Relaxed structures from a DFT study of Ti at the Σ5 (001) twist grain boundary in fcc Rh

They can include metastable forms and reference structures, such as a clean host or a free molecule. Learned potentials proposed many of the starting structures, and made any amorphous part.

A periodic cell (Rh149Ti), relaxed in r2SCAN with the first 20 atoms held:
150
Lattice="6.0093 6.0093 0 -6.0093 6.0093 0 -1.7949 2.9904 29.013" pbc="T T T"
Rh 1.199 3.612 0.053
Rh 1.199 9.621 0.053
Rh -1.803 6.61 1.849
Rh 4.206 6.611 1.849
Rh 0.623 1.818 2.097
Rh -0.586 4.186 2.097
Rh -4.228 5.393 2.096
Rh 1.781 5.392 2.096
Rh 0.623 7.827 2.097
Rh -3.02 9.035 2.098
Rh 2.989 9.035 2.098
Rh -0.586 10.195 2.097
Rh -1.814 4.178 28.816
Rh -4.18 5.386 28.814
Rh -3.021 7.82 28.818
Rh 2.988 7.82 28.818
Rh -5.389 9.029 28.817
Rh 0.62 9.029 28.817
Rh -1.814 10.187 28.816
Rh -4.18 11.394 28.814
Rh -1.204 2.393 3.914
Rh -2.401 4.822 3.917
Rh 3.612 4.823 3.916
Rh -0.009 6.013 3.917
Rh -3.592 7.209 3.913
Rh 2.417 7.207 3.915
Rh -1.203 8.398 3.914
Rh -0.01 12.025 3.917
Rh 1.208 3.609 3.954
Rh 1.206 9.616 3.954
Rh 0.605 1.801 5.828
Rh -0.603 4.211 5.826
Rh -4.202 5.421 5.83
Rh 1.811 5.418 5.837
Rh -1.799 6.61 5.828
Rh 4.211 6.613 5.832
Rh 0.605 7.807 5.831
Rh -2.989 9.014 5.827
Rh 3.017 9.015 5.831
Rh -0.604 10.221 5.825
Rh -1.192 2.405 7.73
Rh 1.196 3.595 7.722
Rh -2.394 4.822 7.715
Rh 0.011 6.014 7.731
Rh -3.593 7.222 7.729
Rh 2.416 7.221 7.736
Rh -1.201 8.427 7.715
Rh 1.205 9.619 7.735
Rh -2.405 10.818 7.731
Rh 0.021 12.014 7.719
Rh -0.589 4.219 9.631
Rh -4.202 5.412 9.628
Rh 1.819 5.426 9.636
Rh -1.792 6.601 9.622
Rh 4.201 6.617 9.632
Rh -5.39 7.822 9.63
Rh 0.629 7.813 9.628
Rh -2.996 9.024 9.633
Rh 3 9.011 9.636
Rh -0.594 10.231 9.632
Rh -1.207 2.406 11.502
Rh 1.238 3.649 11.543
Rh -2.424 4.799 11.539
Rh 0.044 6.024 11.545
Rh -3.597 7.203 11.539
Rh -1.167 8.391 11.504
Rh 1.222 9.614 11.544
Rh 0.005 12.043 11.543
Ti 2.428 7.188 11.612
Rh -2.405 10.845 11.551
Rh -0.603 4.201 13.352
Rh -1.775 6.62 13.361
Rh 4.258 6.638 13.376
Rh 0.594 7.841 13.361
Rh -5.402 7.858 13.358
Rh -2.961 8.992 13.36
Rh 3.044 9.019 13.356
Rh -0.61 10.2 13.358
Rh -4.212 5.412 13.604
Rh 1.815 5.401 13.591
Rh -1.212 2.395 15.41
Rh -1.228 8.401 15.434
Rh 0.004 4.811 15.661
Rh -2.43 5.966 15.65
Rh -4.796 7.178 15.65
Rh 1.21 7.175 15.652
Rh -3.639 9.609 15.657
Rh 2.357 9.605 15.661
Rh 0.002 10.824 15.659
Rh -2.431 11.98 15.655
Rh -1.813 4.176 17.471
Rh -4.218 5.394 17.51
Rh 1.79 5.391 17.511
Rh -0.614 6.606 17.47
Rh -3.003 7.799 17.474
Rh 3.009 7.798 17.471
Rh -5.431 8.994 17.475
Rh 0.578 8.991 17.476
Rh -1.81 10.188 17.474
Rh -0.613 12.619 17.471
Rh -1.209 2.388 19.389
Rh -0.018 4.791 19.387
Rh -2.404 5.999 19.386
Rh -4.816 7.204 19.388
Rh 1.193 7.202 19.388
Rh -1.207 8.398 19.389
Rh -3.61 9.592 19.388
Rh 2.399 9.593 19.385
Rh -0.016 10.802 19.387
Rh -2.403 12.006 19.385
Rh -1.812 4.194 21.284
Rh -4.211 5.396 21.287
Rh 1.798 5.396 21.287
Rh -0.6 6.598 21.289
Rh -3.009 7.793 21.285
Rh 3 7.793 21.284
Rh -5.415 9.005 21.284
Rh 0.596 9.007 21.284
Rh -1.813 10.203 21.285
Rh -0.601 12.606 21.29
Rh 0.003 4.796 23.187
Rh -2.405 5.992 23.187
Rh -4.811 7.205 23.188
Rh 1.198 7.206 23.187
Rh -7.22 8.401 23.183
Rh -1.211 8.401 23.183
Rh -3.608 9.602 23.184
Rh 2.401 9.603 23.184
Rh 0.003 10.805 23.187
Rh -2.406 12.001 23.188
Rh -1.794 4.197 25.085
Rh -4.209 5.406 25.085
Rh -0.602 6.6 25.083
Rh -3.003 7.794 25.084
Rh 3.006 7.795 25.084
Rh -5.417 9.001 25.085
Rh 0.592 9.001 25.086
Rh -1.795 10.207 25.085
Rh -4.209 11.416 25.085
Rh -0.603 12.609 25.082
Rh -0.001 4.812 26.998
Rh -2.389 6.005 26.997
Rh -4.819 7.198 26.998
Rh 1.191 7.198 26.999
Rh -7.206 8.391 27
Rh -1.196 8.391 27
Rh -3.603 9.606 26.96
Rh 2.406 9.606 26.96
Rh -0.001 10.822 26.999
Rh -2.389 12.014 26.998

A periodic cell (Rh149Ti), relaxed in r2SCAN with the first 20 atoms held:
150
Lattice="6.0093 6.0093 0 -6.0093 6.0093 0 -1.7949 2.9904 29.013" pbc="T T T"
Rh 1.199 3.612 0.053
Rh 1.199 9.621 0.053
Rh -1.803 6.61 1.849
Rh 4.206 6.611 1.849
Rh 0.623 1.818 2.097
Rh -0.586 4.186 2.097
Rh -4.228 5.393 2.096
Rh 1.781 5.392 2.096
Rh 0.623 7.827 2.097
Rh -3.02 9.035 2.098
Rh 2.989 9.035 2.098
Rh -0.586 10.195 2.097
Rh -1.814 4.178 28.816
Rh -4.18 5.386 28.814
Rh -3.021 7.82 28.818
Rh 2.988 7.82 28.818
Rh -5.389 9.029 28.817
Rh 0.62 9.029 28.817
Rh -1.814 10.187 28.816
Rh -4.18 11.394 28.814
Rh -1.206 2.391 3.911
Rh -2.4 4.822 3.915
Rh 3.609 4.822 3.915
Rh -0.013 6.012 3.915
Rh -3.595 7.206 3.915
Rh 2.414 7.207 3.915
Rh -1.206 8.401 3.913
Rh -0.013 12.021 3.915
Rh 1.203 3.606 3.953
Rh 1.203 9.616 3.952
Rh 0.599 1.794 5.825
Rh -0.608 4.209 5.825
Rh -4.205 5.416 5.829
Rh 1.805 5.416 5.829
Rh -1.802 6.61 5.827
Rh 4.205 6.61 5.826
Rh 0.599 7.806 5.826
Rh -2.998 9.011 5.826
Rh 3.012 9.014 5.824
Rh -0.61 10.219 5.826
Rh -1.196 2.404 7.718
Rh 1.195 3.604 7.73
Rh -2.409 4.803 7.726
Rh 0 6.009 7.726
Rh -3.601 7.217 7.726
Rh 2.409 7.22 7.727
Rh -1.196 8.414 7.723
Rh 1.196 9.617 7.729
Rh -2.412 10.813 7.725
Rh -0.003 12.019 7.727
Rh -0.599 4.215 9.627
Rh -4.208 5.411 9.626
Rh 1.801 5.41 9.625
Rh -1.807 6.602 9.621
Rh 4.202 6.604 9.622
Rh -5.402 7.81 9.627
Rh 0.609 7.811 9.626
Rh -3.015 9.018 9.626
Rh 2.996 9.019 9.627
Rh -0.6 10.227 9.626
Rh -1.204 2.405 11.503
Rh 1.192 3.622 11.532
Rh -2.418 4.801 11.53
Rh 0.013 6.011 11.542
Rh -3.608 7.197 11.541
Rh 2.412 7.196 11.529
Rh -1.204 8.413 11.494
Rh 1.202 9.63 11.544
Rh -2.416 10.82 11.542
Rh 0.014 12.03 11.53
Rh -0.621 4.194 13.359
Rh -1.782 6.644 13.356
Rh 4.222 6.627 13.359
Rh -5.424 7.834 13.361
Rh 0.568 7.837 13.356
Rh -2.974 8.993 13.353
Rh 3.019 8.996 13.358
Rh -0.626 10.185 13.357
Rh -4.207 5.408 13.609
Rh 1.802 5.409 13.609
Rh -1.198 2.396 15.416
Ti -1.196 8.407 15.45
Rh -4.755 7.213 15.648
Rh -0.009 4.848 15.652
Rh -2.412 5.986 15.655
Rh 1.221 7.191 15.653
Rh -3.618 9.62 15.655
Rh 2.36 9.597 15.651
Rh 0.019 10.823 15.657
Rh -2.385 11.962 15.65
Rh -1.803 4.187 17.473
Rh -4.202 5.401 17.509
Rh 1.808 5.4 17.508
Rh -0.6 6.63 17.469
Rh -2.973 7.809 17.47
Rh 3.02 7.799 17.472
Rh -5.414 9.01 17.472
Rh 0.58 9.001 17.472
Rh -1.794 10.179 17.469
Rh -0.592 12.623 17.472
Rh -1.196 2.395 19.391
Rh 0.005 4.783 19.399
Rh -2.389 6.004 19.387
Rh -4.82 7.202 19.4
Rh 1.203 7.212 19.388
Rh -1.196 8.405 19.392
Rh -3.598 9.597 19.386
Rh 2.426 9.607 19.399
Rh -0.006 10.808 19.388
Rh -2.4 12.029 19.398
Rh -1.802 4.198 21.29
Rh -4.202 5.401 21.29
Rh 1.808 5.402 21.289
Rh -0.59 6.602 21.288
Rh -3 7.797 21.283
Rh 3.01 7.8 21.289
Rh -5.405 9.01 21.289
Rh 0.605 9.012 21.283
Rh -1.804 10.209 21.283
Rh -0.592 12.613 21.294
Rh 0.008 4.8 23.188
Rh -2.399 5.996 23.189
Rh -4.803 7.212 23.189
Rh 1.205 7.209 23.188
Rh -7.213 8.405 23.19
Rh -1.203 8.405 23.183
Rh -3.601 9.608 23.185
Rh 2.407 9.605 23.186
Rh 0.01 10.809 23.189
Rh -2.396 12.005 23.189
Rh -1.791 4.2 25.088
Rh -4.204 5.409 25.088
Rh -0.598 6.603 25.083
Rh -2.998 7.799 25.083
Rh 3.011 7.796 25.086
Rh -5.413 9.005 25.088
Rh 0.597 9.003 25.085
Rh -1.789 10.21 25.086
Rh -4.205 11.418 25.088
Rh -0.597 12.613 25.086
Rh 0 4.814 27
Rh -2.387 6.007 26.998
Rh -4.816 7.2 26.999
Rh 1.193 7.2 26.999
Rh -7.203 8.392 27.002
Rh -1.194 8.393 26.999
Rh -3.601 9.607 26.961
Rh 2.408 9.606 26.962
Rh 0.002 10.823 27
Rh -2.386 12.015 26.999

A periodic cell (Rh149Ti), relaxed in r2SCAN with the first 20 atoms held:
150
Lattice="6.0093 6.0093 0 -6.0093 6.0093 0 -1.7949 2.9904 29.013" pbc="T T T"
Rh 1.199 3.612 0.053
Rh 1.199 9.621 0.053
Rh -1.803 6.61 1.849
Rh 4.206 6.611 1.849
Rh 0.623 1.818 2.097
Rh -0.586 4.186 2.097
Rh -4.228 5.393 2.096
Rh 1.781 5.392 2.096
Rh 0.623 7.827 2.097
Rh -3.02 9.035 2.098
Rh 2.989 9.035 2.098
Rh -0.586 10.195 2.097
Rh -1.814 4.178 28.816
Rh -4.18 5.386 28.814
Rh -3.021 7.82 28.818
Rh 2.988 7.82 28.818
Rh -5.389 9.029 28.817
Rh 0.62 9.029 28.817
Rh -1.814 10.187 28.816
Rh -4.18 11.394 28.814
Rh -1.205 2.391 3.91
Rh -2.397 4.822 3.917
Rh 3.608 4.822 3.915
Rh -0.012 6.013 3.916
Rh -3.595 7.206 3.916
Rh 2.413 7.21 3.917
Rh -1.206 8.4 3.912
Rh -0.016 12.021 3.917
Rh 1.204 3.603 3.955
Rh 1.202 9.616 3.953
Rh 0.6 1.794 5.827
Rh -0.606 4.209 5.826
Rh -4.204 5.416 5.829
Rh 1.806 5.417 5.83
Rh -1.802 6.611 5.831
Rh 4.205 6.61 5.828
Rh 0.599 7.805 5.831
Rh -2.996 9.012 5.83
Rh 3.013 9.014 5.826
Rh -0.609 10.218 5.83
Rh -1.195 2.404 7.725
Rh 1.182 3.616 7.719
Rh -2.419 4.789 7.715
Rh -0.002 6.014 7.732
Rh -3.595 7.22 7.732
Rh 2.424 7.21 7.717
Rh -1.196 8.414 7.73
Rh 1.192 9.614 7.734
Rh -2.408 10.808 7.731
Rh 0.009 12.032 7.716
Rh -0.593 4.219 9.625
Rh -4.207 5.411 9.626
Rh 1.802 5.411 9.627
Rh -1.798 6.618 9.638
Rh 4.198 6.6 9.619
Rh -5.397 7.805 9.625
Rh 0.593 7.82 9.643
Rh -2.997 9.01 9.643
Rh 2.993 9.024 9.625
Rh -0.607 10.21 9.643
Rh -1.203 2.404 11.492
Rh 1.222 3.592 11.537
Rh -2.387 4.829 11.534
Rh 0.016 6.028 11.55
Rh -3.589 7.195 11.549
Rh 2.384 7.226 11.534
Ti -1.202 8.414 11.541
Rh -2.418 10.804 11.549
Rh -0.015 12.002 11.534
Rh 1.186 9.633 11.552
Rh -0.602 4.181 13.353
Rh -1.778 6.606 13.36
Rh 4.207 6.64 13.354
Rh -5.436 7.817 13.354
Rh 0.607 7.841 13.361
Rh -3.009 8.989 13.357
Rh 3.034 9.013 13.351
Rh -0.626 10.224 13.361
Rh -4.205 5.409 13.601
Rh 1.804 5.408 13.601
Rh -1.198 2.395 15.416
Rh -1.198 8.404 15.396
Rh -4.777 7.187 15.646
Rh 2.382 9.62 15.649
Rh 0.018 4.823 15.652
Rh -2.419 5.986 15.671
Rh 1.221 7.18 15.667
Rh -3.616 9.627 15.669
Rh 0.026 10.82 15.673
Rh -2.411 11.984 15.65
Rh -1.798 4.181 17.471
Rh -4.201 5.399 17.512
Rh 1.808 5.399 17.512
Rh -0.601 6.615 17.477
Rh -2.987 7.81 17.478
Rh 3.025 7.805 17.471
Rh -5.418 9.003 17.471
Rh 0.594 8.998 17.479
Rh -1.793 10.193 17.477
Rh -0.597 12.627 17.47
Rh -1.196 2.394 19.39
Rh -0.005 4.797 19.387
Rh -2.392 6.002 19.387
Rh -4.805 7.21 19.389
Rh 1.207 7.208 19.389
Rh -1.196 8.404 19.391
Rh -3.6 9.599 19.387
Rh 2.411 9.598 19.387
Rh -0.003 10.808 19.387
Rh -2.39 12.013 19.387
Rh -1.804 4.198 21.285
Rh -4.202 5.401 21.289
Rh 1.808 5.4 21.289
Rh -0.59 6.602 21.29
Rh -3 7.797 21.285
Rh 3.01 7.797 21.285
Rh -5.405 9.011 21.285
Rh 0.604 9.011 21.285
Rh -1.804 10.208 21.286
Rh -0.59 12.612 21.29
Rh 0.01 4.799 23.188
Rh -2.398 5.995 23.188
Rh -4.804 7.209 23.188
Rh 1.206 7.21 23.188
Rh -7.213 8.404 23.184
Rh -1.203 8.405 23.184
Rh -3.601 9.605 23.185
Rh 2.408 9.606 23.185
Rh 0.01 10.808 23.188
Rh -2.398 12.005 23.188
Rh -1.789 4.2 25.086
Rh -4.204 5.408 25.085
Rh -0.598 6.602 25.084
Rh -2.998 7.797 25.084
Rh 3.011 7.797 25.084
Rh -5.412 9.003 25.086
Rh 0.597 9.004 25.086
Rh -1.79 10.209 25.086
Rh -4.205 11.418 25.086
Rh -0.598 12.612 25.083
Rh 0.001 4.813 26.999
Rh -2.387 6.006 26.998
Rh -4.816 7.199 26.999
Rh 1.193 7.199 26.999
Rh -7.204 8.392 27
Rh -1.194 8.392 27
Rh -3.601 9.607 26.96
Rh 2.408 9.607 26.961
Rh 0.001 10.823 26.999
Rh -2.387 12.015 26.998

A periodic cell (Rh149Ti), relaxed in r2SCAN with the first 20 atoms held:
150
Lattice="6.0093 6.0093 0 -6.0093 6.0093 0 -1.7949 2.9904 29.013" pbc="T T T"
Rh 1.199 3.612 0.053
Rh 1.199 9.621 0.053
Rh -1.803 6.61 1.849
Rh 4.206 6.611 1.849
Rh 0.623 1.818 2.097
Rh -0.586 4.186 2.097
Rh -4.228 5.393 2.096
Rh 1.781 5.392 2.096
Rh 0.623 7.827 2.097
Rh -3.02 9.035 2.098
Rh 2.989 9.035 2.098
Rh -0.586 10.195 2.097
Rh -1.814 4.178 28.816
Rh -4.18 5.386 28.814
Rh -3.021 7.82 28.818
Rh 2.988 7.82 28.818
Rh -5.389 9.029 28.817
Rh 0.62 9.029 28.817
Rh -1.814 10.187 28.816
Rh -4.18 11.394 28.814
Rh -1.204 2.391 3.913
Rh -2.399 4.821 3.916
Rh 3.61 4.822 3.916
Rh -0.012 6.012 3.917
Rh -3.594 7.206 3.915
Rh 2.415 7.206 3.915
Rh -1.205 8.4 3.913
Rh -0.011 12.021 3.916
Rh 1.205 3.607 3.954
Rh 1.204 9.615 3.954
Rh 0.602 1.795 5.827
Rh -0.606 4.209 5.827
Rh -4.202 5.415 5.832
Rh 1.808 5.416 5.833
Rh -1.8 6.609 5.828
Rh 4.209 6.611 5.827
Rh 0.602 7.805 5.828
Rh -2.995 9.011 5.826
Rh 3.015 9.012 5.826
Rh -0.607 10.219 5.827
Rh -1.192 2.404 7.725
Rh 1.2 3.606 7.732
Rh -2.407 4.801 7.729
Rh 0.003 6.009 7.729
Rh -3.596 7.217 7.728
Rh 2.413 7.217 7.728
Rh -1.194 8.413 7.725
Rh 1.198 9.615 7.73
Rh -2.405 10.815 7.729
Rh 0.006 12.018 7.728
Rh -0.597 4.213 9.633
Rh -4.204 5.41 9.63
Rh 1.806 5.409 9.629
Rh -1.802 6.601 9.625
Rh 4.209 6.602 9.623
Rh -5.397 7.81 9.629
Rh 0.614 7.812 9.627
Rh -3.005 9.016 9.628
Rh 3.001 9.017 9.63
Rh -0.593 10.224 9.628
Rh -1.205 2.388 11.499
Rh 1.211 3.622 11.543
Rh -2.422 4.813 11.537
Rh 0.018 6.005 11.539
Rh -3.605 7.203 11.541
Rh 2.409 7.196 11.543
Rh -1.198 8.411 11.5
Rh 1.209 9.626 11.546
Rh -2.401 10.819 11.535
Rh 0.021 12.018 11.55
Rh -0.607 4.209 13.378
Rh -1.772 6.625 13.357
Rh 4.236 6.632 13.369
Rh -5.415 7.846 13.36
Rh 0.588 7.827 13.354
Rh -2.977 8.997 13.354
Rh 3.023 8.989 13.362
Rh -0.619 10.195 13.367
Rh -4.2 5.411 13.598
Rh 1.804 5.399 13.604
Rh -1.197 2.418 15.422
Rh -1.161 8.363 15.417
Ti 0.019 4.83 15.595
Rh 1.24 7.184 15.646
Rh -3.64 9.63 15.645
Rh -2.433 11.961 15.649
Rh -2.43 5.98 15.651
Rh -4.815 7.205 15.657
Rh 2.401 9.649 15.652
Rh 0.016 10.832 15.662
Rh -1.787 4.192 17.462
Rh -4.206 5.412 17.516
Rh 1.788 5.391 17.507
Rh -0.597 6.606 17.461
Rh -2.995 7.807 17.468
Rh 3.021 7.807 17.473
Rh -5.435 9.017 17.458
Rh 0.594 8.997 17.468
Rh -1.806 10.185 17.471
Rh -0.611 12.631 17.472
Rh -1.199 2.4 19.385
Rh -0.011 4.797 19.38
Rh -2.39 6.001 19.382
Rh -4.8 7.191 19.408
Rh 1.196 7.207 19.381
Rh -1.211 8.423 19.399
Rh -3.61 9.599 19.381
Rh 2.387 9.592 19.396
Rh -0.013 10.807 19.386
Rh -2.382 12.022 19.395
Rh -1.807 4.199 21.28
Rh -4.207 5.403 21.287
Rh 1.802 5.401 21.283
Rh -0.595 6.603 21.285
Rh -3.004 7.798 21.287
Rh 3.004 7.798 21.285
Rh -5.409 9.011 21.281
Rh 0.603 9.011 21.285
Rh -1.808 10.206 21.284
Rh -0.6 12.611 21.29
Rh 0.007 4.799 23.186
Rh -2.401 5.997 23.188
Rh -4.81 7.211 23.187
Rh 1.204 7.21 23.187
Rh -7.218 8.405 23.182
Rh -1.204 8.404 23.182
Rh -3.604 9.605 23.184
Rh 2.405 9.611 23.182
Rh 0.006 10.809 23.19
Rh -2.403 12.002 23.186
Rh -1.793 4.201 25.083
Rh -4.207 5.41 25.086
Rh -0.599 6.604 25.082
Rh -3.001 7.797 25.087
Rh 3.009 7.798 25.087
Rh -5.416 9.003 25.084
Rh 0.597 9.004 25.086
Rh -1.791 10.208 25.086
Rh -4.206 11.417 25.083
Rh -0.602 12.611 25.084
Rh 0 4.814 26.997
Rh -2.388 6.007 26.998
Rh -4.819 7.2 26.998
Rh 1.192 7.199 26.999
Rh -7.205 8.393 27
Rh -1.194 8.392 26.999
Rh -3.603 9.607 26.96
Rh 2.407 9.608 26.961
Rh 0 10.823 27
Rh -2.388 12.015 26.998

A periodic cell (Rh149Ti), relaxed in r2SCAN with the first 20 atoms held:
150
Lattice="6.0093 6.0093 0 -6.0093 6.0093 0 -1.7949 2.9904 29.013" pbc="T T T"
Rh 1.199 3.612 0.053
Rh 1.199 9.621 0.053
Rh -1.803 6.61 1.849
Rh 4.206 6.611 1.849
Rh 0.623 1.818 2.097
Rh -0.586 4.186 2.097
Rh -4.228 5.393 2.096
Rh 1.781 5.392 2.096
Rh 0.623 7.827 2.097
Rh -3.02 9.035 2.098
Rh 2.989 9.035 2.098
Rh -0.586 10.195 2.097
Rh -1.814 4.178 28.816
Rh -4.18 5.386 28.814
Rh -3.021 7.82 28.818
Rh 2.988 7.82 28.818
Rh -5.389 9.029 28.817
Rh 0.62 9.029 28.817
Rh -1.814 10.187 28.816
Rh -4.18 11.394 28.814
Rh -1.206 2.39 3.914
Rh -2.4 4.821 3.915
Rh 3.609 4.821 3.915
Rh -0.012 6.011 3.917
Rh -3.595 7.205 3.915
Rh 2.414 7.206 3.917
Rh -1.206 8.399 3.913
Rh -0.013 12.021 3.916
Rh 1.203 3.605 3.954
Rh 1.203 9.615 3.953
Rh 0.601 1.794 5.827
Rh -0.609 4.207 5.827
Rh -4.205 5.414 5.832
Rh 1.805 5.414 5.833
Rh -1.803 6.607 5.828
Rh 4.207 6.608 5.829
Rh 0.6 7.803 5.827
Rh -2.996 9.01 5.825
Rh 3.012 9.01 5.827
Rh -0.608 10.216 5.826
Rh -1.195 2.402 7.724
Rh 1.199 3.602 7.733
Rh -2.41 4.799 7.727
Rh 0 6.006 7.73
Rh -3.599 7.212 7.729
Rh 2.41 7.215 7.73
Rh -1.195 8.41 7.724
Rh 1.195 9.613 7.732
Rh -2.41 10.81 7.726
Rh 0 12.017 7.727
Rh -0.601 4.208 9.628
Rh -4.207 5.407 9.63
Rh 1.803 5.407 9.629
Rh -1.805 6.601 9.624
Rh 4.207 6.598 9.622
Rh -5.4 7.804 9.628
Rh 0.607 7.809 9.633
Rh -3.013 9.013 9.628
Rh 2.995 9.014 9.63
Rh -0.6 10.221 9.63
Rh -1.204 2.399 11.499
Rh 1.204 3.605 11.537
Rh -2.408 4.809 11.54
Rh 0.017 6.004 11.54
Rh -3.608 7.191 11.549
Rh 2.398 7.194 11.538
Rh -1.219 8.416 11.499
Rh 1.207 9.637 11.54
Rh -2.415 10.813 11.544
Rh 0.011 12.015 11.544
Rh -0.618 4.181 13.354
Rh -1.771 6.618 13.36
Rh 4.219 6.625 13.353
Rh -5.43 7.834 13.367
Rh 0.604 7.821 13.378
Rh -2.982 8.985 13.369
Rh 3.021 8.984 13.356
Rh -0.625 10.201 13.363
Rh -4.201 5.402 13.599
Rh 1.794 5.41 13.606
Rh -1.239 2.36 15.417
Rh -1.175 8.399 15.421
Rh 0.024 4.839 15.648
Ti 1.237 7.188 15.592
Rh -3.654 9.643 15.647
Rh -2.416 11.976 15.649
Rh -2.396 6.01 15.661
Rh -4.78 7.189 15.656
Rh 2.386 9.638 15.65
Rh 0.046 10.812 15.655
Rh -1.797 4.192 17.469
Rh -4.192 5.403 17.516
Rh 1.798 5.419 17.507
Rh -0.585 6.634 17.458
Rh -2.983 7.819 17.472
Rh 3.012 7.804 17.46
Rh -5.424 9.011 17.473
Rh 0.599 8.993 17.465
Rh -1.797 10.195 17.473
Rh -0.605 12.623 17.467
Rh -1.178 2.41 19.4
Rh -0.005 4.808 19.381
Rh -2.413 5.998 19.407
Rh -4.806 7.217 19.387
Rh 1.203 7.216 19.383
Rh -1.192 8.407 19.385
Rh -3.591 9.589 19.396
Rh 2.407 9.598 19.384
Rh -0.013 10.829 19.396
Rh -2.396 12.021 19.378
Rh -1.804 4.202 21.287
Rh -4.2 5.406 21.287
Rh 1.807 5.407 21.284
Rh -0.592 6.607 21.285
Rh -3.001 7.807 21.285
Rh 3.01 7.802 21.281
Rh -5.408 9.016 21.284
Rh 0.604 9.014 21.281
Rh -1.804 10.214 21.285
Rh -0.592 12.613 21.289
Rh 0.008 4.802 23.188
Rh -2.398 6.002 23.187
Rh -4.804 7.213 23.191
Rh 1.205 7.212 23.186
Rh -7.215 8.405 23.183
Rh -1.204 8.41 23.182
Rh -3.605 9.611 23.183
Rh 2.408 9.609 23.185
Rh 0.013 10.812 23.184
Rh -2.399 12.007 23.187
Rh -1.789 4.202 25.089
Rh -4.203 5.411 25.086
Rh -0.598 6.607 25.082
Rh -2.999 7.801 25.084
Rh 3.011 7.798 25.082
Rh -5.414 9.005 25.087
Rh 0.598 9.007 25.084
Rh -1.79 10.212 25.089
Rh -4.206 11.42 25.084
Rh -0.597 12.612 25.083
Rh 0.001 4.816 27
Rh -2.387 6.009 26.997
Rh -4.816 7.201 27
Rh 1.193 7.201 26.997
Rh -7.204 8.392 27
Rh -1.194 8.394 27
Rh -3.603 9.608 26.961
Rh 2.408 9.608 26.961
Rh 0.002 10.824 26.999
Rh -2.387 12.016 26.998
